Relaxed structures: Fm-3m Al(100) on R-3m AgInO2(01-12)

5 cells of Al(100) on 2 of AgInO2(01-12), with [031] along [2-1-10]; the film is strained by +4.7% and +4.2% in the plane and −4.1% along its normal. The learned potential PET-MAD placed the film on the substrate, for up to three pairs of terminations. DFT then relaxed up to 6 Å on each side of the interface, with the rest of the substrate held and the rest of the film rigid, and the same atoms of each slab alone.

The interface (Ag18Al30In18O36), relaxed in r2SCAN+rVV10:
102
Lattice="6.5509 0 0 0 6.5816 0 0 0 48" pbc="T T F"
O 3.275 2.051 6.733
O 6.55 2.051 6.733
Ag 0.001 0.081 7.425
Ag 3.276 0.081 7.425
In 1.637 3.17 7.372
In 4.913 3.17 7.372
O 0 4.594 7.835
O 3.275 4.594 7.835
O 1.638 2.88 9.504
O 4.913 2.88 9.504
In 0 4.196 10.007
In 3.276 4.196 10.007
Ag 1.64 0.893 10.091
Ag 4.916 0.893 10.091
O 1.638 5.473 10.622
O 4.913 5.473 10.622
O 0 3.678 12.135
O 3.276 3.678 12.135
Ag 0 1.691 12.731
Ag 3.276 1.691 12.731
In 1.638 4.982 12.731
In 4.913 4.982 12.731
O 0 6.286 13.327
O 3.276 6.286 13.327
O 1.638 4.493 14.852
O 4.913 4.493 14.852
Ag 1.638 2.506 15.448
Ag 4.913 2.506 15.448
In 0 5.797 15.448
In 3.276 5.797 15.448
O 1.638 0.519 16.044
O 4.913 0.519 16.044
O 0 5.309 17.569
O 3.276 5.309 17.569
In 1.638 0.031 18.165
In 4.913 0.031 18.165
Ag 0 3.321 18.165
Ag 3.276 3.321 18.165
O 0 1.334 18.761
O 3.276 1.334 18.761
O 1.638 6.123 20.286
O 4.913 6.123 20.286
In 0 0.846 20.882
In 3.276 0.846 20.882
Ag 1.638 4.136 20.882
Ag 4.913 4.136 20.882
O 1.638 2.15 21.478
O 4.913 2.15 21.478
O 0 0.357 23.003
O 3.276 0.357 23.003
In 1.638 1.661 23.599
In 4.913 1.661 23.599
Ag 0 4.952 23.599
Ag 3.276 4.952 23.599
O 0 2.964 24.195
O 3.276 2.964 24.195
O 1.658 1.18 25.7
O 4.902 1.156 25.719
Ag 1.685 5.748 26.162
In 3.292 2.488 26.322
In 6.54 2.473 26.298
Ag 4.911 5.729 26.322
O 1.638 3.796 26.845
O 4.93 3.778 27.076
O 0.059 1.898 28.344
O 3.21 2.066 28.425
Ag 0.219 6.139 28.462
In 1.519 3.334 28.982
In 4.932 2.992 29.193
Ag 2.611 0.341 29.721
O 3.774 4.87 30.321
O 6.037 6.52 30.559
Al 2.326 4.452 31.357
Al 4.826 5.688 31.493
Al 0.84 0.411 31.579
Al 3.382 1.745 31.803
Al 5.987 2.985 31.773
Al 1.445 2.375 33.527
Al 0.203 5 33.497
Al 2.802 6.269 33.529
Al 5.398 1.017 33.602
Al 4.056 3.756 33.577
Al 0.855 0.415 35.47
Al 3.435 1.727 35.453
Al 6.06 3.035 35.457
Al 2.114 4.351 35.48
Al 4.763 5.662 35.493
Al 5.404 1.057 37.404
Al 1.474 2.373 37.404
Al 4.094 3.69 37.404
Al 0.163 5.006 37.404
Al 2.784 6.322 37.404
Al 0.817 0.396 39.338
Al 3.438 1.713 39.338
Al 6.058 3.029 39.338
Al 2.127 4.345 39.338
Al 4.748 5.662 39.338
Al 5.402 1.054 41.293
Al 1.471 2.37 41.293
Al 4.091 3.686 41.293
Al 0.161 5.003 41.293
Al 2.781 6.319 41.293

The strained slab of Fm-3m Al(100) alone (Al30), relaxed in r2SCAN+rVV10:
30
Lattice="6.5509 0 0 0 6.5816 0 0 0 23.04" pbc="T T F"
Al 0.845 0.441 6.657
Al 3.465 1.758 6.657
Al 6.085 3.074 6.657
Al 2.155 4.39 6.657
Al 4.775 5.706 6.657
Al 5.431 1.099 8.613
Al 1.501 2.416 8.613
Al 4.121 3.732 8.613
Al 0.191 5.048 8.613
Al 2.811 6.365 8.613
Al 0.847 0.444 10.546
Al 3.467 1.76 10.546
Al 6.088 3.077 10.546
Al 2.157 4.393 10.546
Al 4.778 5.709 10.546
Al 5.433 1.104 12.494
Al 1.502 2.42 12.494
Al 4.122 3.737 12.494
Al 0.192 5.053 12.494
Al 2.812 6.369 12.494
Al 0.846 0.443 14.429
Al 3.466 1.76 14.429
Al 6.087 3.076 14.429
Al 2.156 4.393 14.429
Al 4.777 5.709 14.429
Al 5.43 1.101 16.383
Al 1.5 2.417 16.383
Al 4.12 3.734 16.383
Al 0.189 5.05 16.383
Al 2.81 6.366 16.383
